Relaxed surfaces of NbWO4 (Pbcn)

Miller indices refer to the conventional cell with roughly a = 4.8 Å, b = 11.9 Å, c = 4.7 Å. A slab's termination, or an adsorbate's site, needn't be the most stable one. Unless it was free, the lattice is the bulk crystal's, which may come from another functional.

A (001) slab (12 Nb, 48 O and 12 W atoms, net moment 4 μB), relaxed in r2SCAN:
72
Lattice="4.8298 0 0 0 11.687 0 0 0 28.3624" pbc="T T F"
O 1.751 2.107 7.164
O 0.524 8.032 7.219
O 1.148 5.086 7.401
O 1.366 10.827 7.519
Nb 2.237 3.644 8.098
W 0.072 6.374 8.289
Nb 0.23 9.506 8.327
W 2.356 0.556 8.383
O 3.636 4.958 8.748
O 3.604 2.068 8.925
O 3.711 10.871 8.855
O 3.704 7.958 9.123
O 1.192 3.707 9.67
O 1.169 0.843 9.789
O 1.263 6.669 9.783
O 1.398 9.496 9.808
Nb 4.745 2.382 10.563
W 4.773 5.109 10.587
W 2.494 11.11 10.616
Nb 2.507 7.904 10.673
O 3.644 0.854 11.354
O 3.483 3.759 11.386
O 3.504 9.519 11.44
O 3.503 6.519 11.483
O 1.129 2.084 12.091
O 1.136 10.881 12.107
O 1.192 4.993 12.2
O 1.013 7.967 12.197
W 2.398 0.714 12.973
Nb 2.382 3.435 12.985
W 0.002 6.312 13.015
Nb 0.069 9.595 13.021
O 3.603 4.97 13.748
O 3.664 2.066 13.825
O 3.796 7.965 13.823
O 3.714 10.911 13.789
O 1.249 3.778 14.537
O 1.381 9.566 14.539
O 1.188 0.874 14.614
O 1.299 6.62 14.573
Nb 2.484 7.935 15.342
W 2.417 11.218 15.348
Nb 4.797 2.409 15.377
W 4.813 5.13 15.39
O 3.607 0.851 16.162
O 3.428 9.563 16.165
O 3.544 3.759 16.271
O 3.551 6.65 16.256
O 1.089 8.012 16.922
O 1.089 11.012 16.88
O 1.068 2.084 16.977
O 1.229 4.99 17.009
W 0.079 6.42 17.747
Nb 0.092 9.627 17.69
W 2.359 0.734 17.776
Nb 2.33 3.461 17.8
O 3.584 5.001 18.574
O 3.813 8.034 18.555
O 3.678 10.862 18.58
O 3.607 2.137 18.692
O 1.289 9.572 19.24
O 1.19 3.776 19.437
O 1.296 6.659 19.508
O 1.221 0.886 19.615
W 4.771 5.288 19.979
Nb 2.645 8.025 20.036
W 2.487 11.156 20.073
Nb 4.652 2.2 20.264
O 3.781 6.704 20.843
O 3.563 0.757 20.961
O 2.939 9.498 21.143
O 4.165 3.737 21.199

A (010) slab (4 Nb, 16 O and 4 W atoms), relaxed in r2SCAN:
24
Lattice="4.8298 0 0 0 4.7657 0 0 0 25.0379" pbc="T T F"
O 3.679 2.647 7.576
O 1.151 4.502 7.576
Nb 2.415 1.191 7.754
O 3.525 0.366 8.95
O 1.305 2.017 8.95
W 0 3.574 9.018
W 0 1.191 10.338
O 3.639 2.831 10.45
O 1.191 4.317 10.45
O 3.563 0.355 11.683
O 1.267 2.028 11.683
Nb 2.415 3.574 11.965
Nb 0 1.191 13.073
O 3.682 2.737 13.354
O 1.148 4.411 13.354
O 3.606 0.448 14.587
O 1.224 1.934 14.587
W 2.415 3.574 14.7
W 2.415 1.191 16.02
O 3.72 2.748 16.088
O 1.11 4.4 16.088
Nb 0 3.574 17.284
O 3.566 0.264 17.462
O 1.264 2.119 17.462

A (111) slab (16 Nb, 64 O and 16 W atoms), relaxed in r2SCAN:
96
Lattice="6.7852 0 0 -3.438 12.1693 0 0 0 27.6767" pbc="T T F"
O 2.887 4.473 7.408
O 5.771 1.338 7.623
O -1.035 4.403 7.784
O 0.945 8.744 7.874
O -2.291 11.877 8.061
W 4.146 5.399 8.306
O 3.038 7.082 8.545
W 2.498 11.726 8.507
O 0.477 11.785 8.55
O -1.178 7.052 8.744
O 1.28 2.457 8.797
Nb 5.722 2.789 8.774
Nb 0.775 7.234 8.909
Nb 2.343 0.765 8.967
O 3.814 2.264 9.134
O 2.981 9.881 9.27
W 2.577 3.909 9.422
O 1.13 5.323 9.429
Nb 4.215 8.427 9.491
W 0.907 9.999 9.596
O -1.098 9.65 9.694
O 6.294 0.406 10.136
O 4.135 5.198 10.287
O 1.149 8.102 10.531
O -0.582 3.265 10.624
O 2.369 0.331 10.785
O 4.083 7.829 11.229
O 2.429 3.172 11.335
W 0.905 4.623 11.414
O 1.216 10.917 11.362
W -0.778 10.57 11.597
O -0.545 6.134 11.674
Nb 6.059 0.106 12.027
O -2.802 10.687 11.951
O 4.574 1.47 12.13
Nb 4.334 5.786 12.109
O 2.358 5.967 12.117
Nb 2.689 1.687 12.5
Nb 0.888 7.278 12.548
O -0.398 8.836 12.544
W -0.639 2.766 12.581
O 0.801 1.302 12.658
W -2.43 9.018 12.92
O 4.632 4.149 13.065
O 2.298 8.714 13.065
O -0.549 11.8 13.274
O 0.729 4.1 13.41
O 4.525 7.059 13.649
O 2.439 11.6 14.038
O 2.888 2.39 14.276
O 0.728 6.859 14.412
O 5.77 2.34 14.622
O -2.119 9.945 14.621
W 2.608 9.641 14.766
O 2.815 5.187 15.029
W 4.256 3.723 15.106
O 0.576 9.823 15.142
Nb -0.709 11.381 15.138
Nb 0.928 4.802 15.186
O 1.259 0.523 15.569
Nb 6.068 0.703 15.577
O -0.957 5.019 15.557
Nb 4.343 6.384 15.659
O 2.981 7.972 15.735
O 4.162 0.355 16.012
W 0.957 8.089 16.089
W 2.712 1.867 16.273
O -1.038 7.742 16.324
O 1.188 3.318 16.351
O 2.881 10.83 16.457
O 1.248 6.158 16.901
O 4.198 3.225 17.062
O -0.97 10.557 17.155
O 6.267 1.291 17.399
O 4.107 6.084 17.55
O 1.277 9.009 17.992
W -0.728 8.66 18.09
Nb 2.749 10.232 18.196
O 2.487 1.167 18.257
W 1.039 2.58 18.264
O 3.984 8.777 18.416
O -0.197 4.226 18.552
Nb 1.274 5.725 18.719
Nb -0.596 11.425 18.777
Nb 4.681 3.7 18.912
O 2.336 4.033 18.89
O 1.357 11.607 18.942
O -0.298 6.873 19.136
O -2.859 11.577 19.141
W 4.467 6.932 19.179
W 6.255 1.091 19.381
O 2.47 6.782 19.625
O -0.766 9.915 19.812
O 4.652 2.087 19.903
O 4.63 5.151 20.063
O 0.73 2.016 20.278

A (100) slab (12 Nb, 48 O and 12 W atoms), relaxed in r2SCAN:
72
Lattice="4.7657 0 0 0 11.687 0 0 0 29.3668" pbc="T T F"
O 1.865 5.134 7.14
O 4.248 6.546 7.14
O 3.937 3.395 7.663
O 1.556 8.285 7.661
W 3.544 5.319 8.298
W 1.162 6.362 8.298
Nb 3.696 2.467 9.209
Nb 1.315 9.216 9.205
O 2.935 0.727 9.583
O 0.553 10.955 9.584
O 0.416 5.043 9.655
O 2.799 6.639 9.654
O 3.079 9.548 9.849
O 0.695 2.136 9.852
O 2.723 3.925 9.873
O 0.341 7.758 9.87
W 1.392 0.584 10.992
W 3.773 11.099 10.992
Nb 1.064 3.823 11.074
Nb 3.447 7.86 11.07
O 2.142 2.236 12.015
O 4.523 9.446 12.015
O 4.549 0.867 12.265
O 1.893 5.09 12.292
O 4.277 6.596 12.292
O 2.164 10.816 12.263
O 4.367 3.756 12.423
O 1.985 7.927 12.417
Nb 3.597 2.133 13.427
Nb 1.211 9.545 13.425
W 3.493 5.246 13.581
W 1.113 6.444 13.581
O 2.683 0.801 14.49
O 0.305 10.884 14.491
O 2.687 3.614 14.592
O 0.305 8.072 14.599
O 0.304 2.23 14.775
O 2.688 9.458 14.768
O 0.3 5.042 14.877
O 2.688 6.647 14.876
W 1.11 0.597 15.786
W 3.495 11.087 15.786
Nb 1.215 3.71 15.939
Nb 3.594 7.985 15.942
O 1.984 2.087 16.943
O 4.368 9.604 16.95
O 4.276 0.754 17.075
O 2.166 4.976 17.102
O 4.547 6.714 17.104
O 1.894 10.934 17.075
O 4.525 3.607 17.351
O 2.14 8.084 17.352
Nb 3.447 2.02 18.293
Nb 1.064 9.67 18.297
W 3.774 5.259 18.375
W 1.39 6.432 18.375
O 0.34 1.918 19.494
O 3.078 3.707 19.515
O 0.696 7.982 19.518
O 2.724 9.772 19.497
O 2.799 0.8 19.712
O 0.416 10.892 19.713
O 0.552 5.116 19.784
O 2.936 6.575 19.782
Nb 1.314 3.377 20.158
Nb 3.698 8.314 20.162
W 1.162 0.524 21.069
W 3.545 11.169 21.069
O 1.554 2.448 21.703
O 3.939 9.245 21.706
O 4.248 0.71 22.227
O 1.865 10.984 22.227
